Relaxed structures from a DFT study of S substituting for Ti at the coherent interface of C54 TiSi2(001) with O-terminated α-quartz SiO2(0001)

They can include metastable forms and reference structures, such as a clean host or a free molecule. Learned potentials proposed many of the starting structures, and made any amorphous part.

A periodic cell (O36SSi53Ti18), relaxed in r2SCAN with the first 18 atoms held:
108
Lattice="7.1153 4.1324 0 -7.1577 4.1324 0 -1.769 0.4366 24.2586" pbc="T T T"
Si -3.811 5.605 0.044
Si -1.422 1.471 0.061
Si 0.935 5.606 0.055
Si -5.928 4.084 0.247
Si -1.172 4.086 0.249
Si 3.59 4.079 0.243
Si -2.284 0.858 21.632
Si -4.676 4.954 21.62
Si 0.068 4.98 21.626
O -5.15 3.595 22.317
O -0.385 3.609 22.315
O -2.787 7.751 22.315
O -2.396 1.996 22.814
O -4.781 6.104 22.794
O -0.05 6.122 22.802
Ti -5.499 3.092 24.097
Ti -0.74 3.095 24.093
Ti -3.137 7.232 24.092
Ti -0.165 0.676 2.193
Si -2.559 2.074 2.244
Si 2.206 2.063 2.241
Ti -2.563 4.804 2.188
Ti 2.194 4.803 2.19
Si -0.201 6.202 2.237
Si -4.934 3.384 2.274
Si -0.18 3.374 2.274
Si 4.578 3.372 2.266
Si -0.111 2.051 4.392
Si -2.555 3.407 4.368
Si 2.206 3.402 4.356
Ti -4.915 4.801 4.391
Ti -0.148 4.797 4.372
Ti 4.607 4.796 4.367
Si -2.493 6.176 4.373
Si 2.253 6.176 4.369
Si -0.215 7.544 4.354
Si 1.048 1.351 6.546
Ti -1.333 2.736 6.545
Ti 3.444 2.709 6.493
Si -3.673 4.135 6.507
Si 1.062 4.078 6.494
Si 5.851 4.166 6.481
Si -1.361 5.45 6.498
Si 3.397 5.462 6.482
Ti 1.029 6.873 6.483
Si 1.111 5.436 8.505
Ti -3.661 2.677 8.612
Si -5.977 4.123 8.643
Si 3.472 4.114 8.572
Ti -1.285 6.893 8.567
Si -1.309 1.347 8.694
Ti 1.085 2.721 8.72
Si -3.548 5.419 8.668
Si -1.421 4.167 8.783
Si -0.021 6.051 10.612
Si -5.036 3.187 10.684
Si 4.588 3.443 10.736
Ti 2.244 4.715 10.723
Si -4.754 5.928 10.675
Si -0.209 3.64 10.782
Si -2.524 1.789 10.867
Ti -7.235 4.687 10.881
S -1.107 6.908 12.276
Si -1.708 3.222 12.532
Ti -4.935 4.407 12.749
Si 2.879 2.92 12.768
O -6.768 5.02 12.911
O 2.233 4.457 13.007
O -2.75 4.419 13.185
O -5.206 2.853 13.82
O -0.941 2.79 13.939
O -3.218 6.878 14.023
Si 2.274 5.524 14.313
Si -0.107 1.461 14.353
Si -2.584 5.451 14.494
O 3.748 5.519 14.953
O -1.11 5.587 15.062
O 1.278 1.675 15.172
O -1.003 0.536 15.333
O 1.322 4.874 15.444
O -3.515 4.799 15.626
Si 4.705 4.927 16.103
Si -0.093 5.013 16.183
Si -4.955 5.077 16.293
O 4.174 3.548 16.749
O -0.551 3.576 16.736
O -5.508 3.655 16.768
O -2.304 1.829 17.344
O -0.058 5.984 17.469
O -4.83 6.041 17.566
Si -1.425 3.022 17.982
Si 3.333 3.07 18.053
Si 0.844 7.18 18.056
O -2.376 4.167 18.603
O 2.42 4.249 18.642
O -7.22 4.165 18.704
O -0.44 2.535 19.164
O -5.209 2.573 19.174
O -2.82 6.667 19.19
Si -7.068 5.305 19.843
Si -2.297 5.266 19.798
Si 2.462 5.341 19.832
O -0.791 5.443 20.334
O -5.55 5.454 20.348
O -3.14 1.375 20.355
O -3.17 4.813 21.071
O -7.919 4.889 21.139
O 1.588 4.878 21.099

A periodic cell (O36SSi53Ti18), relaxed in r2SCAN with the first 18 atoms held:
108
Lattice="7.1153 4.1324 0 -7.1577 4.1324 0 -1.769 0.4366 24.2586" pbc="T T T"
Si -3.811 5.605 0.044
Si -1.422 1.471 0.061
Si 0.935 5.606 0.055
Si -5.928 4.084 0.247
Si -1.172 4.086 0.249
Si 3.59 4.079 0.243
Si -2.284 0.858 21.632
Si -4.676 4.954 21.62
Si 0.068 4.98 21.626
O -5.15 3.595 22.317
O -0.385 3.609 22.315
O -2.787 7.751 22.315
O -2.396 1.996 22.814
O -4.781 6.104 22.794
O -0.05 6.122 22.802
Ti -5.499 3.092 24.097
Ti -0.74 3.095 24.093
Ti -3.137 7.232 24.092
Ti -0.157 0.678 2.192
Si -2.554 2.076 2.238
Si 2.211 2.07 2.24
Ti -2.557 4.812 2.191
Ti 2.202 4.809 2.19
Si -0.19 6.209 2.242
Si -4.93 3.381 2.27
Si -0.168 3.384 2.269
Si 4.586 3.381 2.269
Si -0.089 2.052 4.369
Si -2.549 3.416 4.359
Si 2.221 3.408 4.365
Ti -4.893 4.801 4.38
Ti -0.137 4.803 4.374
Ti 4.622 4.806 4.368
Si -2.493 6.192 4.381
Si 2.28 6.187 4.38
Si -0.184 7.541 4.357
Si 1.06 1.353 6.49
Ti -1.306 2.741 6.499
Ti 3.454 2.746 6.536
Si -3.664 4.126 6.501
Si 1.114 4.147 6.498
Si 5.841 4.133 6.481
Si 3.394 5.447 6.509
Si -1.34 5.472 6.485
Ti 1.049 6.846 6.51
Si -1.261 1.322 8.594
Ti -3.588 2.722 8.619
Ti 1.104 2.715 8.618
Si -6.036 4.137 8.595
Si -1.234 4.155 8.622
Ti -1.34 6.866 8.588
Si 1.209 5.417 8.686
Si -3.687 5.476 8.652
Si 3.441 4.17 8.758
Si -0.32 3.184 10.641
Si -4.863 3.391 10.613
Si 0.046 6.421 10.582
Ti -0.035 0.665 10.834
Si -2.472 1.827 10.779
Si 4.782 3.447 10.778
Ti -2.479 4.768 10.773
Si -4.888 6.032 10.79
S -0.228 4.9 12.034
Si 3.263 3.165 12.511
Si -2.051 2.932 12.712
Ti -5.077 4.326 12.773
O -7.003 4.736 12.915
O 2.512 4.497 13.056
O -2.911 4.304 13.279
O -5.238 2.792 13.832
O -0.97 2.679 13.924
O -3.142 6.766 13.893
Si -0.166 1.318 14.331
Si 2.332 5.481 14.335
Si -2.59 5.402 14.52
O -1.086 5.52 15.008
O -5.834 5.647 14.984
O 3.758 5.625 15.087
O -1.013 0.504 15.434
O 1.342 4.801 15.424
O -3.474 4.845 15.73
Si 4.694 4.926 16.192
Si -0.076 4.967 16.155
Si -4.979 5.061 16.259
O -0.568 3.543 16.724
O 4.112 3.532 16.743
O -5.515 3.643 16.755
O -0.053 5.961 17.427
O -2.278 1.778 17.459
O -4.963 6.086 17.49
Si -1.4 3.01 18.014
Si 3.258 3.045 18.037
Si 0.835 7.16 18.04
O -2.361 4.146 18.623
O -7.227 4.146 18.697
O 2.387 4.238 18.65
O -0.391 2.541 19.177
O -5.214 2.561 19.156
O -2.888 6.615 19.153
Si -7.06 5.287 19.839
Si -2.304 5.258 19.803
Si 2.459 5.337 19.832
O -5.537 5.429 20.331
O -0.798 5.46 20.334
O -3.143 1.367 20.352
O -3.165 4.811 21.084
O -7.92 4.884 21.13
O 1.587 4.882 21.101

A periodic cell (O36SSi53Ti18), relaxed in r2SCAN with the first 18 atoms held:
108
Lattice="7.1153 4.1324 0 -7.1577 4.1324 0 -1.769 0.4366 24.2586" pbc="T T T"
Si -3.811 5.605 0.044
Si -1.422 1.471 0.061
Si 0.935 5.606 0.055
Si -5.928 4.084 0.247
Si -1.172 4.086 0.249
Si 3.59 4.079 0.243
Si -2.284 0.858 21.632
Si -4.676 4.954 21.62
Si 0.068 4.98 21.626
O -5.15 3.595 22.317
O -0.385 3.609 22.315
O -2.787 7.751 22.315
O -2.396 1.996 22.814
O -4.781 6.104 22.794
O -0.05 6.122 22.802
Ti -5.499 3.092 24.097
Ti -0.74 3.095 24.093
Ti -3.137 7.232 24.092
Ti -0.16 0.704 2.204
Si 2.205 2.096 2.248
Ti -2.56 4.835 2.208
Ti 2.199 4.836 2.198
Si -2.551 2.1 2.254
Si -4.936 3.41 2.282
Si -0.176 3.411 2.282
Si 4.58 3.409 2.283
Si -0.196 6.233 2.252
Si -0.129 2.096 4.393
Si -2.576 3.444 4.383
Si 2.182 3.443 4.368
Ti -4.93 4.837 4.392
Ti -0.176 4.84 4.396
Ti 4.583 4.84 4.398
Si -2.525 6.223 4.401
Si 2.239 6.222 4.389
Si -0.228 7.583 4.373
Si 0.996 1.389 6.504
Ti -1.344 2.785 6.545
Ti 3.404 2.79 6.537
Si -3.698 4.185 6.519
Si 1.076 4.186 6.494
Si 5.824 4.198 6.526
Si -1.387 5.527 6.526
Si 3.363 5.531 6.532
Ti 1.012 6.93 6.513
Ti 1.022 2.789 8.632
Si -6.068 4.204 8.65
Si -3.75 5.525 8.647
Si 1.007 5.533 8.614
Si -1.351 1.389 8.71
Ti -3.688 2.787 8.687
Si -1.332 4.192 8.681
Si 3.446 4.198 8.673
Ti -1.349 6.931 8.657
Si 2.285 2.307 10.666
Si -5.15 3.181 10.69
Si -0.116 6.075 10.717
Si -0.114 3.552 10.772
Si 4.73 3.604 10.754
Ti -2.562 4.911 10.827
Si -2.569 2.028 10.876
Ti 2.172 4.828 10.871
Ti -0.042 0.73 11.008
S -4.809 4.793 12.083
Si -1.422 3.083 12.615
Si 3.452 3.268 12.578
O -7.507 4.602 12.857
O -2.128 4.551 13.006
O 2.526 4.562 13.001
O -5.34 2.815 13.784
O -3.159 6.741 13.937
O -0.792 2.639 14.036
Si -0.152 1.141 14.319
Si -2.425 5.375 14.421
Si 2.312 5.615 14.351
O -5.823 5.497 14.905
O 3.801 5.581 15.008
O -1.023 5.634 15.111
O -3.408 4.632 15.441
O 1.401 4.768 15.423
O -0.988 0.441 15.502
Si -4.875 4.906 16.08
Si 4.697 4.923 16.169
Si -0.003 4.962 16.177
O -5.385 3.532 16.731
O -0.541 3.546 16.728
O 4.116 3.541 16.737
O -4.813 5.947 17.328
O -2.304 1.795 17.428
O 0.034 5.912 17.484
Si -1.394 2.998 17.986
Si -3.896 7.104 17.978
Si 0.927 7.132 18.024
O -2.349 4.124 18.629
O -7.139 4.124 18.677
O 2.351 4.12 18.655
O -2.893 6.587 19.135
O -0.398 2.508 19.16
O 1.961 6.644 19.165
Si -2.305 5.243 19.794
Si -7.052 5.264 19.819
Si 2.458 5.254 19.806
O -5.54 5.437 20.344
O 3.966 5.436 20.345
O -0.808 5.46 20.352
O -3.164 4.808 21.092
O -7.921 4.873 21.122
O 1.584 4.856 21.104

A periodic cell (O36SSi53Ti18), relaxed in r2SCAN with the first 18 atoms held:
108
Lattice="7.1153 4.1324 0 -7.1577 4.1324 0 -1.769 0.4366 24.2586" pbc="T T T"
Si -3.811 5.605 0.044
Si -1.422 1.471 0.061
Si 0.935 5.606 0.055
Si -5.928 4.084 0.247
Si -1.172 4.086 0.249
Si 3.59 4.079 0.243
Si -2.284 0.858 21.632
Si -4.676 4.954 21.62
Si 0.068 4.98 21.626
O -5.15 3.595 22.317
O -0.385 3.609 22.315
O -2.787 7.751 22.315
O -2.396 1.996 22.814
O -4.781 6.104 22.794
O -0.05 6.122 22.802
Ti -5.499 3.092 24.097
Ti -0.74 3.095 24.093
Ti -3.137 7.232 24.092
Ti -0.167 0.675 2.188
Si -2.557 2.073 2.24
Si 2.201 2.063 2.233
Ti -2.566 4.802 2.188
Ti 2.195 4.804 2.185
Si -0.203 6.203 2.234
Si -4.933 3.384 2.269
Si -0.179 3.369 2.268
Si 4.579 3.372 2.261
Si 2.197 3.404 4.342
Si -0.108 2.053 4.388
Si -2.55 3.406 4.362
Ti -4.923 4.804 4.379
Ti -0.153 4.795 4.364
Ti 4.602 4.797 4.359
Si -2.499 6.17 4.362
Si 2.242 6.181 4.362
Si -0.219 7.544 4.35
Si 1.002 1.322 6.537
Ti -1.352 2.699 6.543
Ti 3.436 2.718 6.476
Si -3.709 4.118 6.484
Si 1.056 4.075 6.475
Si 5.848 4.152 6.485
Si -1.367 5.439 6.471
Si 3.391 5.469 6.466
Ti 1.02 6.875 6.474
Si 3.455 4.152 8.541
Si 1.109 5.436 8.493
Ti -1.344 6.847 8.543
Ti -3.64 2.711 8.587
Si -3.736 5.434 8.573
Ti 1.075 2.738 8.687
Si -6.172 4.14 8.731
Si -1.299 4.106 8.657
Si -1.233 1.286 8.897
Si -4.913 3.234 10.646
Si 0.033 6.12 10.597
Si 4.593 3.545 10.665
Ti 2.239 4.708 10.737
Ti -2.451 4.989 10.736
Si -4.681 6.174 10.711
Si -0.165 3.725 10.804
Si -2.674 1.922 10.873
S -1.22 6.825 12.197
Si -1.589 3.109 12.567
Ti -5.093 4.431 12.758
Si 2.666 2.896 12.916
O -2.688 4.381 13.083
O 2.222 4.498 13.075
O -6.844 4.851 13.065
O -5.098 2.894 13.845
O -0.922 2.739 14.022
O -3.241 6.859 13.979
Si -2.571 5.434 14.411
Si 2.309 5.562 14.37
Si -0.101 1.399 14.465
O 3.779 5.508 15.006
O -1.109 5.577 15.019
O 1.27 1.701 15.285
O -0.987 0.509 15.476
O -3.506 4.776 15.544
O 1.327 4.939 15.49
Si 4.704 4.926 16.185
Si -0.116 5.04 16.183
Si -4.902 5.046 16.309
O -0.57 3.605 16.748
O 4.153 3.544 16.794
O -5.451 3.615 16.771
O -2.324 1.846 17.408
O -0.109 6.029 17.455
O -4.745 5.96 17.614
Si -1.428 3.048 18.006
Si 0.845 7.184 18.048
Si 3.334 3.052 18.1
O -2.38 4.197 18.615
O -7.194 4.202 18.678
O 2.388 4.214 18.668
O -0.432 2.563 19.178
O -2.806 6.7 19.248
O 1.88 6.682 19.178
Si -7.063 5.322 19.84
Si -2.293 5.282 19.82
Si 2.452 5.327 19.841
O -0.78 5.448 20.334
O -3.148 1.371 20.356
O -5.546 5.463 20.351
O -3.165 4.811 21.086
O -7.922 4.888 21.125
O 1.593 4.873 21.12

A periodic cell (O36SSi53Ti18), relaxed in r2SCAN with the first 18 atoms held:
108
Lattice="7.1153 4.1324 0 -7.1577 4.1324 0 -1.769 0.4366 24.2586" pbc="T T T"
Si -3.811 5.605 0.044
Si -1.422 1.471 0.061
Si 0.935 5.606 0.055
Si -5.928 4.084 0.247
Si -1.172 4.086 0.249
Si 3.59 4.079 0.243
Si -2.284 0.858 21.632
Si -4.676 4.954 21.62
Si 0.068 4.98 21.626
O -5.15 3.595 22.317
O -0.385 3.609 22.315
O -2.787 7.751 22.315
O -2.396 1.996 22.814
O -4.781 6.104 22.794
O -0.05 6.122 22.802
Ti -5.499 3.092 24.097
Ti -0.74 3.095 24.093
Ti -3.137 7.232 24.092
Ti -0.182 0.665 2.199
Ti -2.58 4.795 2.207
Ti 2.18 4.794 2.197
Si 2.187 2.047 2.252
Si -2.567 2.066 2.259
Si -4.956 3.37 2.284
Si -0.196 3.372 2.28
Si 4.559 3.367 2.281
Si -0.212 6.193 2.251
Si -0.16 2.053 4.386
Si -2.606 3.399 4.397
Si 2.185 3.386 4.366
Ti -4.949 4.788 4.406
Ti -0.192 4.793 4.394
Ti 4.564 4.794 4.398
Si -2.541 6.176 4.404
Si 2.224 6.167 4.392
Si -0.256 7.535 4.37
Si 0.944 1.334 6.51
Si 1.047 4.056 6.467
Si 5.795 4.136 6.531
Si -1.42 5.453 6.529
Si 3.343 5.458 6.55
Ti 0.977 6.85 6.491
Ti -1.38 2.723 6.559
Ti 3.388 2.696 6.557
Si -3.735 4.106 6.562
Si 0.965 5.341 8.527
Si -6.029 4.195 8.589
Si -1.368 1.338 8.709
Ti -3.802 2.713 8.733
Ti 1.052 2.716 8.685
Si 3.437 4.11 8.659
Si -1.379 4.151 8.699
Ti -1.331 6.865 8.66
Si -3.779 5.442 8.787
Si 0.68 6.717 10.376
Si -0.28 3.269 10.71
Si 4.641 3.447 10.715
Ti 2.148 4.651 10.786
Si -2.649 1.862 10.924
Ti -2.506 4.783 10.91
Si -4.998 5.905 10.922
Ti -0.191 0.665 11.101
Si -4.658 3.314 11.685
S -0.052 5.138 11.873
Si 3.332 2.953 12.502
Si -1.564 2.912 12.656
O -7.294 4.444 12.94
O 2.575 4.38 12.963
O -2.418 4.274 13.158
O -4.853 2.786 13.295
O -3.201 6.621 13.93
O -0.702 2.583 13.999
Si 2.492 5.538 14.136
Si -0.048 1.117 14.33
Si -2.479 5.283 14.456
O -5.712 5.451 14.908
O 3.905 5.598 14.904
O -1.03 5.616 15.016
O 1.422 5.087 15.261
O -0.909 0.442 15.52
O -3.344 4.635 15.636
Si 4.765 4.969 16.132
Si 0.035 5.062 16.093
Si -4.829 4.958 16.177
O -0.384 3.614 16.681
O 4.11 3.634 16.731
O -5.371 3.581 16.775
O -2.238 1.912 17.322
O -4.824 6.04 17.372
O 0.026 5.986 17.415
Si -1.304 3.083 17.92
Si 3.286 3.054 17.994
Si 0.907 7.174 18.042
O -2.274 4.205 18.554
O 2.364 4.197 18.647
O -7.167 4.167 18.667
O -0.368 2.552 19.123
O -2.864 6.642 19.13
O -5.197 2.549 19.197
Si -7.053 5.308 19.813
Si -2.29 5.276 19.771
Si 2.454 5.3 19.829
O -3.149 1.335 20.348
O -5.544 5.453 20.345
O -0.798 5.478 20.348
O -3.178 4.806 21.036
O -7.927 4.902 21.102
O 1.586 4.856 21.108

A periodic cell (O36Si53Ti19), relaxed in r2SCAN with the first 18 atoms held:
108
Lattice="7.1153 4.1324 0 -7.1577 4.1324 0 -1.769 0.4366 24.2586" pbc="T T T"
Si -3.811 5.605 0.044
Si -1.422 1.471 0.061
Si 0.935 5.606 0.055
Si -5.928 4.084 0.247
Si -1.172 4.086 0.249
Si 3.59 4.079 0.243
Si -2.284 0.858 21.632
Si -4.676 4.954 21.62
Si 0.068 4.98 21.626
O -5.15 3.595 22.317
O -0.385 3.609 22.315
O -2.787 7.751 22.315
O -2.396 1.996 22.814
O -4.781 6.104 22.794
O -0.05 6.122 22.802
Ti -5.499 3.092 24.097
Ti -0.74 3.095 24.093
Ti -3.137 7.232 24.092
Ti -0.182 0.681 2.198
Si 2.185 2.067 2.248
Ti -2.581 4.812 2.204
Ti 2.177 4.812 2.195
Si -2.569 2.076 2.262
Si -4.956 3.389 2.284
Si -0.198 3.393 2.285
Si 4.556 3.388 2.289
Si -0.212 6.211 2.254
Si -0.175 2.07 4.385
Si -2.636 3.424 4.387
Si 2.156 3.416 4.365
Ti -4.974 4.816 4.401
Ti -0.221 4.819 4.403
Ti 4.544 4.811 4.416
Si -2.558 6.197 4.406
Si 2.199 6.194 4.389
Si -0.278 7.558 4.373
Si 0.933 1.399 6.511
Ti 3.357 2.736 6.547
Ti -1.407 2.75 6.528
Si 1.003 4.087 6.477
Si 3.306 5.495 6.545
Ti 0.961 6.911 6.494
Si 5.777 4.14 6.571
Si -3.741 4.163 6.551
Si -1.441 5.495 6.562
Si 1.065 5.427 8.497
Si -1.542 4.125 8.639
Si 3.432 4.128 8.64
Si -6.111 4.275 8.615
Si -1.369 1.406 8.699
Ti -3.847 2.767 8.706
Ti 0.978 2.809 8.718
Si -3.886 5.511 8.792
Ti -1.337 6.841 8.75
Si 0.921 6.849 10.434
Si -0.16 4.501 10.53
Si 4.617 3.589 10.741
Ti 2.333 4.785 10.824
Ti -0.269 0.716 10.921
Si 2.016 1.89 10.921
Si -2.562 2.051 10.86
Ti -2.72 4.753 10.912
Si -4.425 3.065 11.971
Ti -0.898 6.63 12.248
Si -0.96 3.139 12.303
Si 3.305 2.943 12.486
O -7.411 4.259 12.981
O -1.829 4.658 12.964
O 2.425 4.265 13.072
O -4.954 2.666 13.554
O -0.619 2.594 13.836
O -2.957 6.721 13.862
Si -0.037 1.123 14.25
Si 2.49 5.385 14.279
Si -2.323 5.325 14.405
O -5.656 5.414 14.755
O 3.954 5.46 14.922
O -0.927 5.697 15.096
O -3.305 4.572 15.409
O 1.483 4.917 15.448
O -0.802 0.562 15.562
Si -4.778 4.923 16.032
Si 4.843 4.941 16.167
Si 0.066 5.034 16.201
O -5.328 3.577 16.707
O -0.47 3.607 16.707
O 4.283 3.564 16.762
O -4.727 6.028 17.211
O -2.278 1.886 17.362
O 0.076 5.982 17.492
Si 3.331 3.023 17.952
Si -1.353 3.061 17.963
Si 0.983 7.201 18.021
O -7.096 4.195 18.638
O -2.316 4.19 18.579
O 2.397 4.183 18.575
O -0.38 2.552 19.14
O -5.11 2.559 19.154
O -2.904 6.612 19.152
Si -7.041 5.308 19.818
Si -2.302 5.264 19.797
Si 2.472 5.278 19.784
O 3.974 5.437 20.332
O -5.531 5.465 20.34
O -0.81 5.479 20.352
O 1.568 4.85 21.045
O -3.173 4.788 21.063
O -7.926 4.885 21.089

A periodic cell (O36SSi53Ti18), relaxed in r2SCAN with the first 18 atoms held:
108
Lattice="7.1153 4.1324 0 -7.1577 4.1324 0 -1.769 0.4366 24.2586" pbc="T T T"
Si -3.811 5.605 0.044
Si -1.422 1.471 0.061
Si 0.935 5.606 0.055
Si -5.928 4.084 0.247
Si -1.172 4.086 0.249
Si 3.59 4.079 0.243
Si -2.284 0.858 21.632
Si -4.676 4.954 21.62
Si 0.068 4.98 21.626
O -5.15 3.595 22.317
O -0.385 3.609 22.315
O -2.787 7.751 22.315
O -2.396 1.996 22.814
O -4.781 6.104 22.794
O -0.05 6.122 22.802
Ti -5.499 3.092 24.097
Ti -0.74 3.095 24.093
Ti -3.137 7.232 24.092
Ti -0.173 0.681 2.192
Si -2.566 2.075 2.247
Si 2.193 2.073 2.24
Ti -2.575 4.812 2.191
Ti 2.182 4.813 2.188
Si -0.209 6.212 2.242
Si -4.946 3.387 2.274
Si -0.191 3.383 2.275
Si 4.569 3.389 2.276
Si -0.147 2.063 4.38
Si -2.6 3.416 4.371
Si 2.165 3.422 4.352
Ti -4.946 4.807 4.383
Ti -0.193 4.813 4.379
Ti 4.56 4.816 4.395
Si -2.543 6.193 4.379
Si 2.224 6.195 4.381
Si -0.253 7.558 4.356
Si 0.99 1.339 6.495
Ti -1.369 2.737 6.531
Ti 3.377 2.758 6.502
Si -3.702 4.146 6.527
Si 1.025 4.13 6.478
Si 5.794 4.157 6.507
Si -1.432 5.466 6.501
Si 3.334 5.516 6.537
Ti 0.969 6.881 6.491
Ti 0.987 2.728 8.611
Si -6.098 4.146 8.62
Si -3.748 5.496 8.643
Si 1.008 5.475 8.572
Ti -1.412 6.883 8.61
Si -1.386 1.35 8.718
Si 3.407 4.148 8.659
Si -1.355 4.179 8.681
Ti -3.717 2.793 8.766
Si -0.251 5.909 10.594
Si -5.351 3.088 10.68
Si 1.839 2.121 10.845
Si 4.539 3.409 10.808
Si -0.212 3.504 10.817
S -3.488 4.407 10.824
Ti 2.13 4.734 10.832
Ti -7.312 4.61 10.94
Si -2.572 1.655 10.97
Si -1.63 3.067 12.634
Si 3.271 2.837 12.718
Ti -4.951 4.415 12.748
O 2.489 4.343 13.02
O -6.985 4.524 12.952
O -2.518 4.284 13.374
O -4.967 2.762 13.755
O -0.717 2.592 13.932
O -2.894 6.819 14.049
Si 2.502 5.443 14.289
Si -0.027 1.193 14.351
Si -2.344 5.393 14.572
O -5.628 5.453 14.883
O 3.986 5.464 14.92
O -0.825 5.546 15.013
O 1.57 4.827 15.475
O -0.81 0.486 15.563
O -3.251 4.838 15.781
Si 4.83 4.918 16.177
Si -4.781 5.018 16.237
Si 0.134 4.977 16.184
O -5.315 3.629 16.808
O -0.408 3.571 16.751
O 4.239 3.57 16.81
O -2.251 1.88 17.36
O 0.094 5.976 17.449
O -4.886 6.128 17.395
Si -1.342 3.058 17.978
Si 3.299 3.077 18.029
Si 0.942 7.197 18.057
O -2.309 4.195 18.586
O 2.397 4.261 18.631
O -7.161 4.18 18.659
O -0.403 2.55 19.186
O -5.174 2.599 19.232
O -2.911 6.63 19.193
Si -7.055 5.298 19.832
Si -2.3 5.267 19.802
Si 2.465 5.335 19.84
O -5.539 5.451 20.342
O -0.8 5.476 20.348
O -3.136 1.355 20.352
O -3.169 4.788 21.071
O -7.923 4.87 21.114
O 1.586 4.862 21.099

A periodic cell (O36SSi53Ti18), relaxed in r2SCAN with the first 18 atoms held:
108
Lattice="7.1153 4.1324 0 -7.1577 4.1324 0 -1.769 0.4366 24.2586" pbc="T T T"
Si -3.811 5.605 0.044
Si -1.422 1.471 0.061
Si 0.935 5.606 0.055
Si -5.928 4.084 0.247
Si -1.172 4.086 0.249
Si 3.59 4.079 0.243
Si -2.284 0.858 21.632
Si -4.676 4.954 21.62
Si 0.068 4.98 21.626
O -5.15 3.595 22.317
O -0.385 3.609 22.315
O -2.787 7.751 22.315
O -2.396 1.996 22.814
O -4.781 6.104 22.794
O -0.05 6.122 22.802
Ti -5.499 3.092 24.097
Ti -0.74 3.095 24.093
Ti -3.137 7.232 24.092
Ti -0.151 0.697 2.192
Si -2.546 2.082 2.241
Si 2.213 2.085 2.226
Ti -2.555 4.827 2.186
Ti 2.201 4.83 2.184
Si -0.185 6.223 2.244
Si -4.926 3.403 2.271
Si -0.17 3.405 2.272
Si 4.593 3.409 2.27
Si -2.536 3.426 4.338
Si 2.194 3.432 4.335
Si -0.09 2.09 4.378
Ti -4.907 4.831 4.372
Ti -0.146 4.829 4.389
Ti 4.616 4.819 4.393
Si -2.493 6.205 4.355
Si 2.263 6.208 4.373
Si -0.201 7.574 4.367
Si -3.636 4.161 6.447
Si 1.003 1.373 6.506
Ti -1.325 2.748 6.512
Ti 3.447 2.798 6.453
Si 1.114 4.149 6.499
Si 5.873 4.161 6.534
Si -1.371 5.533 6.505
Si 3.39 5.508 6.503
Ti 1.052 6.908 6.494
Si -4.036 5.514 8.412
Si -1.003 4.161 8.545
Ti -3.583 2.793 8.612
Si 3.521 4.137 8.631
Si 1.115 5.514 8.591
Si -1.264 1.396 8.719
Ti 1.081 2.771 8.719
Si -6.015 4.12 8.671
Ti -1.274 6.866 8.705
S -2.592 4.936 9.905
Si -4.892 3.315 10.709
Ti 2.332 4.845 10.734
Si 0.225 6.198 10.742
Si 4.703 3.717 10.825
Si -2.49 1.876 10.86
Ti -7.202 4.673 10.859
Si 0.022 3.754 11.01
Si 1.808 2.239 11.135
Si -1.601 3.197 12.546
Si 3.388 3.115 12.591
Ti -5.241 4.212 12.887
O -7.168 4.537 13.002
O 2.6 4.523 13.045
O -2.69 4.317 13.198
O -0.876 2.65 13.94
O -5.233 2.721 13.971
O -3.105 6.737 13.998
Si -0.162 1.267 14.362
Si 2.407 5.422 14.409
Si -2.485 5.328 14.484
O -5.731 5.499 14.855
O -0.972 5.481 14.964
O 3.845 5.545 15.107
O 1.425 4.681 15.465
O -0.903 0.557 15.598
O -3.379 4.752 15.689
Si -0.014 4.923 16.154
Si -4.885 5.002 16.199
Si 4.756 4.919 16.271
O -0.557 3.527 16.741
O 4.2 3.514 16.802
O -5.438 3.619 16.764
O -0.002 5.951 17.398
O -4.921 6.085 17.384
O -2.31 1.801 17.516
Si -1.395 3.019 18.036
Si 3.264 3.027 18.031
Si 0.868 7.154 18.029
O -2.348 4.164 18.634
O 2.375 4.215 18.635
O -7.203 4.142 18.676
O -5.207 2.546 19.163
O -0.379 2.539 19.189
O -2.932 6.602 19.191
Si -7.054 5.275 19.833
Si -2.307 5.26 19.826
Si 2.458 5.313 19.824
O -3.146 1.348 20.348
O -5.529 5.417 20.322
O -0.798 5.475 20.341
O -3.158 4.796 21.106
O -7.921 4.873 21.12
O 1.583 4.864 21.094
